Relaxed surfaces of GaVO4 (P3121)

Miller indices refer to the conventional cell with roughly a = 5.2 Å, c = 11.7 Å. A slab's termination, or an adsorbate's site, needn't be the most stable one. Unless it was free, the lattice is the bulk crystal's, which may come from another functional.

A (01-12) slab (9 Ga, 36 O and 9 V atoms), relaxed in r2SCAN with the first 20 atoms held:
54
Lattice="5.2609 0 0 0 14.7638 0 0 0 25.9504" pbc="T T F"
O 4.011 9.235 10.865
O 1.381 11.388 11.501
O 4.04 3.984 11.627
Ga 1.432 1.531 12.537
V 4.065 8.916 12.541
O 0.759 5.664 12.586
O 3.449 13.162 12.581
O 0.402 0.062 12.901
O 3.121 7.529 12.856
V 5.021 4.335 12.975
O 0.402 8.609 13.05
Ga 2.397 11.717 12.975
O 3.121 1.141 13.094
O 0.759 3.007 13.364
Ga 1.432 7.14 13.413
O 3.449 10.272 13.369
V 4.065 14.519 13.41
O 4.04 4.687 14.324
O 1.381 12.047 14.45
O 4.011 14.2 15.086
O 0.568 7.556 8.336
O 2.832 0.218 8.473
O 3.575 2.928 9.041
O 0.887 10.336 9.056
O 2.986 5.95 9.267
V 1.348 6.479 9.438
O 2.952 12.242 9.443
O 0.338 13.082 9.446
Ga 3.929 13.791 9.467
O 0.431 5.063 9.599
V 3.005 1.439 9.688
Ga 0.179 8.803 9.737
Ga 3.97 4.511 9.849
V 1.367 11.776 9.845
O 4.141 0.54 10.604
O 1.644 1.699 10.703
O 1.209 7.577 10.757
O 1.209 1.093 15.194
O 1.644 6.971 15.247
O 4.141 8.13 15.346
Ga 3.97 4.16 16.101
V 1.367 11.658 16.106
Ga 0.179 14.631 16.213
V 3.005 7.232 16.262
O 0.431 3.608 16.351
V 1.348 2.192 16.512
Ga 3.929 9.644 16.484
O 0.338 10.352 16.505
O 2.952 11.193 16.508
O 2.986 2.72 16.684
O 3.575 5.742 16.91
O 0.887 13.098 16.895
O 2.832 8.453 17.477
O 0.568 1.115 17.615

A (01-12) slab (9 Ga, 36 O and 9 V atoms), relaxed in r2SCAN with the first 30 atoms held:
54
Lattice="5.2609 0 0 0 14.7638 0 0 0 25.9504" pbc="T T F"
O 0.568 7.556 7.086
O 2.832 0.218 7.223
O 3.575 2.928 7.791
O 0.887 10.336 7.806
O 2.986 5.95 8.017
V 1.348 6.479 8.188
O 2.952 12.242 8.193
O 0.338 13.082 8.196
Ga 3.929 13.791 8.217
O 0.431 5.063 8.349
V 3.005 1.439 8.438
Ga 0.179 8.803 8.487
Ga 3.97 4.511 8.599
V 1.367 11.776 8.595
O 4.141 0.54 9.354
O 1.644 1.699 9.453
O 1.209 7.577 9.507
O 4.011 9.235 9.615
O 1.381 11.388 10.251
O 4.04 3.984 10.377
Ga 1.432 1.531 11.287
O 0.759 5.664 11.336
V 4.065 8.916 11.291
O 3.449 13.162 11.331
O 3.121 7.529 11.606
O 0.402 0.062 11.651
V 5.021 4.335 11.725
Ga 2.397 11.717 11.725
O 3.121 1.141 11.844
O 0.402 8.609 11.8
O 0.805 3.041 12.021
O 3.445 10.283 12.128
Ga 1.43 7.143 12.169
V 4.078 14.55 12.162
O 4.006 4.572 13.084
O 1.181 11.886 13.098
O 1.344 1.203 13.94
O 4.163 14.355 13.89
O 1.672 6.965 13.997
O 4.174 8.131 14.081
V 1.346 11.631 14.774
Ga 4.073 4.183 14.887
V 3.036 7.242 15.005
O 2.959 11.177 15.036
Ga 0.347 14.706 14.963
O 0.554 3.683 15.123
Ga 3.95 9.651 15.2
V 1.471 2.263 15.291
O 0.335 10.383 15.369
O 3.105 2.759 15.522
O 1.031 13.129 15.542
O 3.644 5.773 15.66
O 2.85 8.476 16.204
O 0.706 1.166 16.379

A (01-12) slab with H2O added as an adsorbate (18 Ga, 2 H, 73 O and 18 V atoms), relaxed in r2SCAN with the first 60 atoms held:
111
Lattice="10.5218 0 0 0 14.7638 0 0 0 25.9504" pbc="T T F"
O 0.568 7.556 7.086
O 5.829 7.556 7.086
O 2.832 0.218 7.223
O 8.093 0.218 7.223
O 3.575 2.928 7.791
O 8.836 2.928 7.791
O 0.887 10.336 7.806
O 6.148 10.336 7.806
O 2.986 5.95 8.017
O 8.247 5.95 8.017
V 1.348 6.479 8.188
V 6.609 6.479 8.188
O 2.952 12.242 8.193
O 8.213 12.242 8.193
O 0.338 13.082 8.196
O 5.598 13.082 8.196
Ga 3.929 13.791 8.217
Ga 9.19 13.791 8.217
O 0.431 5.063 8.349
O 5.692 5.063 8.349
V 3.005 1.439 8.438
V 8.266 1.439 8.438
Ga 0.179 8.803 8.487
Ga 5.44 8.803 8.487
Ga 3.97 4.511 8.599
Ga 9.231 4.511 8.599
V 1.367 11.776 8.595
V 6.628 11.776 8.595
O 4.141 0.54 9.354
O 9.402 0.54 9.354
O 1.644 1.699 9.453
O 6.905 1.699 9.453
O 1.209 7.577 9.507
O 6.47 7.577 9.507
O 4.011 9.235 9.615
O 9.272 9.235 9.615
O 1.381 11.388 10.251
O 6.642 11.388 10.251
O 4.04 3.984 10.377
O 9.301 3.984 10.377
Ga 1.432 1.531 11.287
Ga 6.693 1.531 11.287
O 0.759 5.664 11.336
O 6.02 5.664 11.336
V 4.065 8.916 11.291
V 9.326 8.916 11.291
O 3.449 13.162 11.331
O 8.71 13.162 11.331
O 3.121 7.529 11.606
O 8.382 7.529 11.606
O 0.402 0.062 11.651
O 5.663 0.062 11.651
V 5.021 4.335 11.725
V 10.282 4.335 11.725
Ga 2.397 11.717 11.725
Ga 7.658 11.717 11.725
O 3.121 1.141 11.844
O 8.382 1.141 11.844
O 0.402 8.609 11.8
O 5.663 8.609 11.8
O 0.791 3.031 12.032
O 6.053 3.022 12.051
O 3.445 10.282 12.132
O 8.708 10.289 12.121
V 4.068 14.543 12.139
Ga 1.427 7.143 12.164
Ga 6.694 7.142 12.185
V 9.341 14.548 12.165
O 4.051 4.555 13.119
O 9.285 4.651 13.07
O 1.202 11.906 13.114
O 6.464 11.92 13.116
O 4.033 14.241 13.835
O 1.373 1.244 13.925
O 9.449 14.362 13.892
O 1.632 6.947 13.992
O 6.967 6.988 14.012
O 4.148 8.068 14.078
O 9.43 8.248 14.075
O 6.438 1.125 14.529
V 6.568 11.613 14.792
V 1.378 11.681 14.792
Ga 4.178 4.182 14.935
Ga 9.462 4.3 14.865
V 2.996 7.207 15.007
V 8.334 7.314 15.006
O 2.977 11.17 15.049
Ga 0.369 14.754 14.95
O 0.705 3.791 15.053
O 8.192 11.235 15.111
Ga 5.326 14.571 15.072
Ga 3.93 9.611 15.176
Ga 9.213 9.73 15.241
V 1.512 2.317 15.258
O 5.902 3.806 15.294
O 5.605 10.286 15.288
O 8.57 2.842 15.428
O 0.331 10.477 15.41
O 3.199 2.699 15.547
O 1.106 13.204 15.537
V 6.898 2.427 15.616
O 9.035 5.884 15.647
O 6.118 13.035 15.627
O 3.569 5.734 15.676
O 2.817 8.462 16.189
O 8.134 8.522 16.228
O 0.715 1.258 16.346
H 3.906 1.309 16.326
O 4.472 0.553 16.63
H 5.252 1.035 17.08
O 6.583 1.875 17.116

A (01-12) slab with NH3 added as an adsorbate (18 Ga, 3 H, 1 N, 72 O and 18 V atoms), relaxed in r2SCAN with the first 60 atoms held:
112
Lattice="10.5218 0 0 0 14.7638 0 0 0 25.9504" pbc="T T F"
O 0.568 7.556 7.086
O 5.829 7.556 7.086
O 2.832 0.218 7.223
O 8.093 0.218 7.223
O 3.575 2.928 7.791
O 8.836 2.928 7.791
O 0.887 10.336 7.806
O 6.148 10.336 7.806
O 2.986 5.95 8.017
O 8.247 5.95 8.017
V 1.348 6.479 8.188
V 6.609 6.479 8.188
O 2.952 12.242 8.193
O 8.213 12.242 8.193
O 0.338 13.082 8.196
O 5.598 13.082 8.196
Ga 3.929 13.791 8.217
Ga 9.19 13.791 8.217
O 0.431 5.063 8.349
O 5.692 5.063 8.349
V 3.005 1.439 8.438
V 8.266 1.439 8.438
Ga 0.179 8.803 8.487
Ga 5.44 8.803 8.487
Ga 3.97 4.511 8.599
Ga 9.231 4.511 8.599
V 1.367 11.776 8.595
V 6.628 11.776 8.595
O 4.141 0.54 9.354
O 9.402 0.54 9.354
O 1.644 1.699 9.453
O 6.905 1.699 9.453
O 1.209 7.577 9.507
O 6.47 7.577 9.507
O 4.011 9.235 9.615
O 9.272 9.235 9.615
O 1.381 11.388 10.251
O 6.642 11.388 10.251
O 4.04 3.984 10.377
O 9.301 3.984 10.377
Ga 1.432 1.531 11.287
Ga 6.693 1.531 11.287
O 0.759 5.664 11.336
O 6.02 5.664 11.336
V 4.065 8.916 11.291
V 9.326 8.916 11.291
O 3.449 13.162 11.331
O 8.71 13.162 11.331
O 3.121 7.529 11.606
O 8.382 7.529 11.606
O 0.402 0.062 11.651
O 5.663 0.062 11.651
V 5.021 4.335 11.725
V 10.282 4.335 11.725
Ga 2.397 11.717 11.725
Ga 7.658 11.717 11.725
O 3.121 1.141 11.844
O 8.382 1.141 11.844
O 0.402 8.609 11.8
O 5.663 8.609 11.8
O 0.796 3.035 12.027
O 6.052 3.022 12.053
O 3.441 10.281 12.137
O 8.71 10.289 12.122
V 4.068 14.541 12.143
Ga 1.426 7.142 12.161
Ga 6.694 7.142 12.183
V 9.342 14.547 12.166
O 4.061 4.572 13.122
O 9.28 4.644 13.067
O 1.206 11.912 13.119
O 6.46 11.913 13.111
O 4.023 14.217 13.832
O 1.36 1.26 13.908
O 9.456 14.357 13.893
O 1.624 6.955 13.99
O 6.965 7.001 14.012
O 4.141 8.073 14.072
O 9.439 8.244 14.078
O 6.337 1.142 14.588
V 6.571 11.605 14.785
V 1.383 11.695 14.796
Ga 0.379 0.006 14.94
Ga 4.187 4.209 14.94
Ga 9.421 4.274 14.865
V 2.984 7.221 15.006
V 8.335 7.312 15.006
O 0.671 3.795 15.067
O 2.981 11.185 15.061
O 8.196 11.23 15.105
Ga 5.271 14.562 15.121
V 1.515 2.34 15.24
Ga 3.929 9.617 15.161
Ga 9.221 9.727 15.234
O 5.606 10.28 15.289
O 8.541 2.815 15.427
O 5.895 3.85 15.356
O 0.331 10.498 15.419
O 3.18 2.741 15.515
O 1.134 13.226 15.543
O 9.015 5.872 15.641
O 6.116 13.019 15.624
V 6.855 2.435 15.668
O 3.557 5.756 15.682
O 2.808 8.483 16.182
O 8.146 8.522 16.23
O 0.775 1.248 16.351
H 3.757 1.156 16.567
N 4.332 0.334 16.773
O 6.583 1.906 17.167
H 3.759 14.379 17.2
H 5.061 0.662 17.417

A (01-12) slab (18 Ga, 72 O and 18 V atoms), relaxed in r2SCAN with the first 60 atoms held:
108
Lattice="10.5218 0 0 0 14.7638 0 0 0 25.9504" pbc="T T F"
O 0.568 7.556 7.086
O 5.829 7.556 7.086
O 2.832 0.218 7.223
O 8.093 0.218 7.223
O 3.575 2.928 7.791
O 8.836 2.928 7.791
O 0.887 10.336 7.806
O 6.148 10.336 7.806
O 2.986 5.95 8.017
O 8.247 5.95 8.017
V 1.348 6.479 8.188
V 6.609 6.479 8.188
O 2.952 12.242 8.193
O 8.213 12.242 8.193
O 0.338 13.082 8.196
O 5.598 13.082 8.196
Ga 3.929 13.791 8.217
Ga 9.19 13.791 8.217
O 0.431 5.063 8.349
O 5.692 5.063 8.349
V 3.005 1.439 8.438
V 8.266 1.439 8.438
Ga 0.179 8.803 8.487
Ga 5.44 8.803 8.487
Ga 3.97 4.511 8.599
Ga 9.231 4.511 8.599
V 1.367 11.776 8.595
V 6.628 11.776 8.595
O 4.141 0.54 9.354
O 9.402 0.54 9.354
O 1.644 1.699 9.453
O 6.905 1.699 9.453
O 1.209 7.577 9.507
O 6.47 7.577 9.507
O 4.011 9.235 9.615
O 9.272 9.235 9.615
O 1.381 11.388 10.251
O 6.642 11.388 10.251
O 4.04 3.984 10.377
O 9.301 3.984 10.377
Ga 1.432 1.531 11.287
Ga 6.693 1.531 11.287
O 0.759 5.664 11.336
O 6.02 5.664 11.336
V 4.065 8.916 11.291
V 9.326 8.916 11.291
O 3.449 13.162 11.331
O 8.71 13.162 11.331
O 3.121 7.529 11.606
O 8.382 7.529 11.606
O 0.402 0.062 11.651
O 5.663 0.062 11.651
V 5.021 4.335 11.725
V 10.282 4.335 11.725
Ga 2.397 11.717 11.725
Ga 7.658 11.717 11.725
O 3.121 1.141 11.844
O 8.382 1.141 11.844
O 0.402 8.609 11.8
O 5.663 8.609 11.8
O 0.804 3.04 12.023
O 6.066 3.041 12.021
O 3.445 10.283 12.128
O 8.707 10.283 12.128
Ga 1.43 7.143 12.169
Ga 6.691 7.143 12.169
V 9.339 14.55 12.162
V 4.078 14.55 12.163
O 4.009 4.571 13.087
O 9.268 4.573 13.085
O 1.184 11.89 13.101
O 6.445 11.887 13.101
O 1.349 1.2 13.94
O 6.608 1.206 13.942
O 4.164 14.356 13.891
O 9.425 14.354 13.89
O 1.673 6.963 13.998
O 6.934 6.963 13.998
O 4.174 8.131 14.083
O 9.435 8.132 14.083
V 1.344 11.633 14.777
V 6.605 11.632 14.778
Ga 4.078 4.183 14.89
Ga 9.34 4.184 14.887
V 3.036 7.241 15.006
V 8.298 7.241 15.006
O 2.957 11.178 15.042
O 8.218 11.177 15.044
Ga 0.348 14.708 14.964
Ga 5.61 14.71 14.965
O 0.561 3.686 15.114
O 5.82 3.685 15.128
Ga 3.947 9.651 15.203
Ga 9.209 9.651 15.203
V 1.476 2.263 15.287
V 6.738 2.264 15.294
O 0.333 10.383 15.368
O 5.593 10.383 15.37
O 3.11 2.758 15.522
O 8.372 2.761 15.525
O 1.027 13.13 15.546
O 6.288 13.13 15.544
O 3.645 5.773 15.662
O 8.907 5.774 15.661
O 2.848 8.475 16.205
O 8.11 8.475 16.206
O 0.707 1.17 16.377
O 5.975 1.165 16.382
